Relaxed surfaces of Mg3V2O8 (I-4)

Miller indices refer to the conventional cell with roughly a = 6.8 Å, c = 19.1 Å. A slab's termination, or an adsorbate's site, needn't be the most stable one. Unless it was free, the lattice is the bulk crystal's, which may come from another functional.

A (100) slab (27 Mg, 72 O and 18 V atoms), relaxed in r2SCAN with the first 59 atoms held:
117
Lattice="6.8557 0 0 0 18.8867 0 0 0 27.6545" pbc="T T F"
V 1.723 2.349 11.426
O 3.058 8.593 11.838
O 0.35 15.035 11.829
O 3.375 15.291 11.763
O 0.083 8.453 11.925
O 3.119 12.195 11.943
O 0.266 11.309 11.982
Mg 1.763 7.074 12.096
V 5.829 7.094 12.123
Mg 5.124 11.813 12.064
Mg 1.665 16.518 12.131
V 4.454 16.538 12.104
O 3.161 1.865 12.244
Mg 5.159 2.369 12.163
O 0.308 2.752 12.284
O 3.345 17.897 12.302
O 3.078 5.592 12.398
O 0.369 18.036 12.389
O 0.052 5.848 12.464
V 1.704 11.792 12.801
O 5.417 0.85 13.458
O 4.857 3.851 13.477
O 5.312 16.135 13.519
O 5.011 7.578 13.561
O 4.953 10.434 13.744
V 0 0 13.827
Mg 3.428 0.477 13.827
Mg 0 4.249 13.827
V 3.428 4.722 13.827
Mg 3.428 8.967 13.827
Mg 0 9.443 13.827
O 5.493 13.039 13.775
Mg 0 14.637 13.827
O 1.902 10.434 13.91
O 1.363 13.039 13.88
O 1.845 7.578 14.094
O 1.544 16.135 14.136
O 1.438 0.85 14.197
O 1.999 3.851 14.177
V 5.151 11.792 14.854
O 6.803 5.848 15.19
O 3.778 5.592 15.256
O 6.486 18.036 15.266
O 3.694 1.865 15.41
O 6.547 2.752 15.371
O 3.511 17.897 15.353
Mg 1.696 2.369 15.492
V 1.026 7.094 15.532
Mg 5.191 16.518 15.524
Mg 5.092 7.074 15.559
Mg 1.731 11.813 15.59
V 2.401 16.538 15.551
O 6.773 8.453 15.729
O 6.589 11.309 15.672
O 3.736 12.195 15.711
O 3.797 8.593 15.817
O 6.506 15.035 15.826
O 3.48 15.291 15.892
V 5.132 2.349 16.229
O 1.388 16.702 7.334
O 3.68 2.225 8.343
O 6.614 2.404 8.364
O 3.665 17.622 8.557
Mg 1.721 2.416 8.705
V 2.272 16.535 8.654
O 3.217 15.057 8.914
Mg 4.932 16.067 8.896
O 6.62 15.182 9.064
V 5.146 2.239 9.205
O 3.554 8.15 9.2
O 1.902 10.126 9.894
O 1.301 13.19 10.096
O 1.588 17.279 10.148
O 5.203 0.819 10.25
O 1.501 1.065 10.255
V 3.386 9.349 10.273
Mg 3.356 18.6 10.3
O 5.018 3.465 10.416
O 2.144 3.644 10.367
Mg 3.238 13.649 10.436
V 6.815 14.131 10.385
Mg 0.059 10.003 10.503
O 4.93 10.284 10.532
Mg 6.812 18.388 10.497
O 5.291 13.308 10.65
Mg 3.84 4.984 10.652
O 5.279 17.02 10.659
O 4.999 6.542 10.785
O 1.857 6.542 16.87
Mg 3.015 4.984 17.003
O 1.564 13.308 17.005
O 1.576 17.02 16.996
O 1.925 10.284 17.122
O 1.837 3.465 17.239
Mg 6.796 10.003 17.152
Mg 3.618 13.649 17.219
Mg 0.044 18.388 17.157
O 4.712 3.644 17.287
V 0.04 14.131 17.27
O 1.652 0.819 17.405
O 5.354 1.065 17.399
V 3.47 9.349 17.381
Mg 3.5 18.6 17.355
O 5.268 17.279 17.507
O 5.554 13.19 17.558
O 4.954 10.126 17.76
V 1.71 2.239 18.45
O 3.302 8.15 18.454
O 0.236 15.182 18.59
O 3.639 15.057 18.741
Mg 1.924 16.067 18.759
Mg 5.135 2.416 18.949
V 4.584 16.535 19
O 3.19 17.622 19.097
O 3.176 2.225 19.312
O 0.242 2.404 19.291
O 5.468 16.702 20.32

A (100) slab with OH added as an adsorbate (1 H, 27 Mg, 73 O and 18 V atoms, net moment 1 μB), relaxed in r2SCAN with the first 64 atoms held:
119
Lattice="6.8557 0 0 0 18.8867 0 0 0 27.6545" pbc="T T F"
O 1.388 16.702 6.084
O 3.68 2.225 7.093
O 6.614 2.404 7.114
O 3.665 17.622 7.307
V 2.272 16.535 7.404
Mg 1.721 2.416 7.455
Mg 4.932 16.067 7.646
O 3.217 15.057 7.664
O 6.62 15.182 7.814
V 5.146 2.239 7.955
O 3.554 8.15 7.95
O 1.902 10.126 8.644
O 1.301 13.19 8.846
O 1.588 17.279 8.898
O 5.203 0.819 9
O 1.501 1.065 9.005
V 3.386 9.349 9.023
Mg 3.356 18.6 9.05
O 2.144 3.644 9.117
V 6.815 14.131 9.135
O 5.018 3.465 9.166
Mg 3.238 13.649 9.186
Mg 6.812 18.388 9.247
Mg 0.059 10.003 9.253
O 4.93 10.284 9.282
Mg 3.84 4.984 9.402
O 5.291 13.308 9.4
O 5.279 17.02 9.409
O 4.999 6.542 9.535
V 1.723 2.349 10.176
O 3.375 15.291 10.513
O 3.058 8.593 10.588
O 0.35 15.035 10.579
O 0.083 8.453 10.675
O 0.266 11.309 10.732
O 3.119 12.195 10.693
Mg 1.763 7.074 10.846
Mg 5.124 11.813 10.814
Mg 5.159 2.369 10.913
V 5.829 7.094 10.873
Mg 1.665 16.518 10.881
V 4.454 16.538 10.854
O 3.161 1.865 10.994
O 0.308 2.752 11.034
O 3.078 5.592 11.148
O 3.345 17.897 11.052
O 0.369 18.036 11.139
O 0.052 5.848 11.214
V 1.704 11.792 11.551
O 5.417 0.85 12.208
O 4.857 3.851 12.227
O 5.011 7.578 12.311
O 5.312 16.135 12.269
O 4.953 10.434 12.494
O 5.493 13.039 12.525
V 0 0 12.577
Mg 3.428 0.477 12.577
Mg 0 4.249 12.577
V 3.428 4.722 12.577
Mg 3.428 8.967 12.577
Mg 0 9.443 12.577
O 1.363 13.039 12.63
Mg 0 14.637 12.577
O 1.902 10.434 12.66
O 1.814 7.584 12.845
O 1.995 3.857 12.918
O 1.56 16.116 12.878
O 1.429 0.852 12.977
V 5.212 11.766 13.615
O 6.683 5.807 13.944
O 3.525 17.823 13.946
O 3.725 5.624 13.981
O 6.459 18.009 13.965
O 3.675 1.904 14.115
O 6.548 2.705 14.092
Mg 1.697 2.383 14.304
V 0.949 7.038 14.258
Mg 5.01 7.106 14.31
Mg 1.782 11.858 14.338
V 2.426 16.565 14.28
O 3.89 8.857 14.424
O 6.672 11.199 14.437
Mg 5.228 16.464 14.357
O 6.7 8.411 14.489
O 3.795 12.071 14.498
O 6.555 14.917 14.585
O 3.504 15.312 14.721
V 5.107 2.366 14.949
O 1.77 6.641 15.635
O 1.528 17.096 15.681
O 1.614 13.152 15.803
Mg 6.851 18.529 15.833
O 4.743 3.734 15.856
Mg 0.002 9.784 15.938
O 1.893 3.693 16.003
Mg 3.641 13.714 15.993
V 0.091 14.038 16.038
O 1.472 1.051 16.092
O 5.296 1.079 16.123
V 3.634 8.902 16.093
Mg 3.278 5.288 16.181
O 4.119 7.217 16.339
O 2.041 9.607 16.289
O 5.564 13.136 16.343
O 5.445 17.171 16.311
Mg 3.422 0.38 16.672
O 4.978 9.752 16.692
V 1.593 2.486 17.149
O 0.364 15.069 17.333
Mg 1.923 16.199 17.409
O 3.63 15.125 17.473
V 4.6 16.59 17.721
Mg 4.947 3.176 17.781
O 3.216 17.708 17.841
O 3.131 2.076 17.876
O 0.14 2.759 17.979
O 3.95 4.837 18.045
H 4.002 5.516 18.716
O 5.499 16.68 19.052

A (100) slab (27 Mg, 72 O and 18 V atoms), relaxed in r2SCAN with the first 64 atoms held:
117
Lattice="6.8557 0 0 0 18.8867 0 0 0 27.6545" pbc="T T F"
O 1.388 16.702 6.084
O 3.68 2.225 7.093
O 6.614 2.404 7.114
O 3.665 17.622 7.307
V 2.272 16.535 7.404
Mg 1.721 2.416 7.455
Mg 4.932 16.067 7.646
O 3.217 15.057 7.664
O 6.62 15.182 7.814
V 5.146 2.239 7.955
O 3.554 8.15 7.95
O 1.902 10.126 8.644
O 1.301 13.19 8.846
O 1.588 17.279 8.898
O 5.203 0.819 9
O 1.501 1.065 9.005
V 3.386 9.349 9.023
Mg 3.356 18.6 9.05
O 2.144 3.644 9.117
V 6.815 14.131 9.135
O 5.018 3.465 9.166
Mg 3.238 13.649 9.186
Mg 6.812 18.388 9.247
Mg 0.059 10.003 9.253
O 4.93 10.284 9.282
Mg 3.84 4.984 9.402
O 5.291 13.308 9.4
O 5.279 17.02 9.409
O 4.999 6.542 9.535
V 1.723 2.349 10.176
O 3.375 15.291 10.513
O 3.058 8.593 10.588
O 0.35 15.035 10.579
O 0.083 8.453 10.675
O 0.266 11.309 10.732
O 3.119 12.195 10.693
Mg 1.763 7.074 10.846
Mg 5.124 11.813 10.814
Mg 5.159 2.369 10.913
V 5.829 7.094 10.873
Mg 1.665 16.518 10.881
V 4.454 16.538 10.854
O 3.161 1.865 10.994
O 0.308 2.752 11.034
O 3.078 5.592 11.148
O 3.345 17.897 11.052
O 0.369 18.036 11.139
O 0.052 5.848 11.214
V 1.704 11.792 11.551
O 5.417 0.85 12.208
O 4.857 3.851 12.227
O 5.011 7.578 12.311
O 5.312 16.135 12.269
O 4.953 10.434 12.494
O 5.493 13.039 12.525
V 0 0 12.577
Mg 3.428 0.477 12.577
Mg 0 4.249 12.577
V 3.428 4.722 12.577
Mg 3.428 8.967 12.577
Mg 0 9.443 12.577
O 1.363 13.039 12.63
Mg 0 14.637 12.577
O 1.902 10.434 12.66
O 1.822 7.522 12.853
O 1.588 16.16 12.878
O 1.424 0.864 13.008
O 2.001 3.85 12.953
V 5.214 11.757 13.616
O 6.626 5.789 13.912
O 3.76 5.584 13.995
O 6.476 18.018 13.977
O 3.522 17.914 14.095
O 3.716 1.952 14.161
O 6.541 2.757 14.177
V 0.902 7.016 14.234
Mg 4.998 7.121 14.31
Mg 1.78 11.856 14.328
Mg 5.273 16.448 14.345
V 2.434 16.55 14.287
Mg 1.709 2.4 14.352
O 3.85 8.801 14.443
O 6.69 8.411 14.463
O 6.667 11.197 14.453
O 3.796 12.084 14.506
O 6.591 14.947 14.573
O 3.521 15.317 14.692
V 5.104 2.453 15.026
O 1.676 6.565 15.613
O 1.55 17.053 15.692
O 1.627 13.173 15.804
Mg 0.063 18.516 15.845
Mg 3.206 5.32 15.924
Mg 6.851 9.717 15.971
Mg 3.659 13.68 16
V 0.106 14.055 16.034
O 1.682 0.962 16.092
O 1.97 3.633 16.092
O 4.763 3.72 16.115
V 3.639 8.777 16.13
Mg 3.533 18.743 16.059
O 5.321 1.106 16.166
O 5.371 17.274 16.25
O 4.135 7.085 16.342
O 5.586 13.157 16.327
O 2.037 9.472 16.358
O 4.972 9.664 16.697
V 1.772 2.363 17.218
O 0.343 15.107 17.325
O 3.658 15.116 17.475
Mg 1.947 16.155 17.455
Mg 5.177 2.474 17.729
V 4.602 16.603 17.714
O 3.219 17.703 17.768
O 0.286 2.484 18.046
O 3.218 2.252 18.108
O 5.493 16.752 19.033

A (100) slab (27 Mg, 72 O and 18 V atoms), relaxed in HSE06+D4 with the first 64 atoms held:
117
Lattice="6.8557 0 0 0 18.8867 0 0 0 27.6545" pbc="T T F"
O 1.388 16.702 6.084
O 3.68 2.225 7.093
O 6.614 2.404 7.114
O 3.665 17.622 7.307
V 2.272 16.535 7.404
Mg 1.721 2.416 7.455
Mg 4.932 16.067 7.646
O 3.217 15.057 7.664
O 6.62 15.182 7.814
V 5.146 2.239 7.955
O 3.554 8.15 7.95
O 1.902 10.126 8.644
O 1.301 13.19 8.846
O 1.588 17.279 8.898
O 5.203 0.819 9
O 1.501 1.065 9.005
V 3.386 9.349 9.023
Mg 3.356 18.6 9.05
O 2.144 3.644 9.117
V 6.815 14.131 9.135
O 5.018 3.465 9.166
Mg 3.238 13.649 9.186
Mg 6.812 18.388 9.247
Mg 0.059 10.003 9.253
O 4.93 10.284 9.282
Mg 3.84 4.984 9.402
O 5.291 13.308 9.4
O 5.279 17.02 9.409
O 4.999 6.542 9.535
V 1.723 2.349 10.176
O 3.375 15.291 10.513
O 3.058 8.593 10.588
O 0.35 15.035 10.579
O 0.083 8.453 10.675
O 0.266 11.309 10.732
O 3.119 12.195 10.693
Mg 1.763 7.074 10.846
Mg 5.124 11.813 10.814
Mg 5.159 2.369 10.913
V 5.829 7.094 10.873
Mg 1.665 16.518 10.881
V 4.454 16.538 10.854
O 3.161 1.865 10.994
O 0.308 2.752 11.034
O 3.078 5.592 11.148
O 3.345 17.897 11.052
O 0.369 18.036 11.139
O 0.052 5.848 11.214
V 1.704 11.792 11.551
O 5.417 0.85 12.208
O 4.857 3.851 12.227
O 5.011 7.578 12.311
O 5.312 16.135 12.269
O 4.953 10.434 12.494
O 5.493 13.039 12.525
V 0 0 12.577
Mg 3.428 0.477 12.577
Mg 0 4.249 12.577
V 3.428 4.722 12.577
Mg 3.428 8.967 12.577
Mg 0 9.443 12.577
O 1.363 13.039 12.63
Mg 0 14.637 12.577
O 1.902 10.434 12.66
O 2.012 3.861 12.949
O 1.815 7.512 12.851
O 1.607 16.168 12.872
O 1.412 0.854 13.002
V 5.217 11.758 13.596
O 6.624 5.797 13.894
O 3.762 5.581 13.976
O 6.476 18.018 13.953
O 3.716 1.949 14.145
O 3.521 17.922 14.08
O 6.54 2.753 14.159
V 0.891 7.011 14.21
Mg 1.709 2.397 14.323
Mg 4.994 7.119 14.29
Mg 1.786 11.86 14.314
Mg 5.29 16.445 14.331
V 2.451 16.56 14.261
O 6.694 8.404 14.44
O 3.849 8.792 14.429
O 6.66 11.203 14.43
O 3.814 12.085 14.478
O 6.599 14.947 14.557
O 3.528 15.338 14.665
V 5.106 2.448 14.986
O 1.656 6.553 15.573
O 1.553 17.053 15.638
O 1.634 13.185 15.766
Mg 0.074 18.517 15.808
Mg 3.187 5.327 15.891
Mg 6.85 9.71 15.933
Mg 3.674 13.698 15.958
V 0.121 14.06 16.003
Mg 3.53 18.776 16.009
O 1.679 0.97 16.055
O 5.324 1.108 16.115
O 1.973 3.625 16.068
O 4.771 3.699 16.064
V 3.64 8.774 16.102
O 5.4 17.272 16.222
O 4.108 7.089 16.316
O 2.052 9.462 16.326
O 5.607 13.183 16.298
O 4.97 9.644 16.66
V 1.775 2.36 17.176
O 0.377 15.102 17.279
O 3.677 15.143 17.423
Mg 1.965 16.163 17.389
Mg 5.185 2.46 17.677
V 4.605 16.625 17.662
O 3.228 17.716 17.692
O 3.216 2.238 18.046
O 0.298 2.472 17.992
O 5.472 16.775 18.976
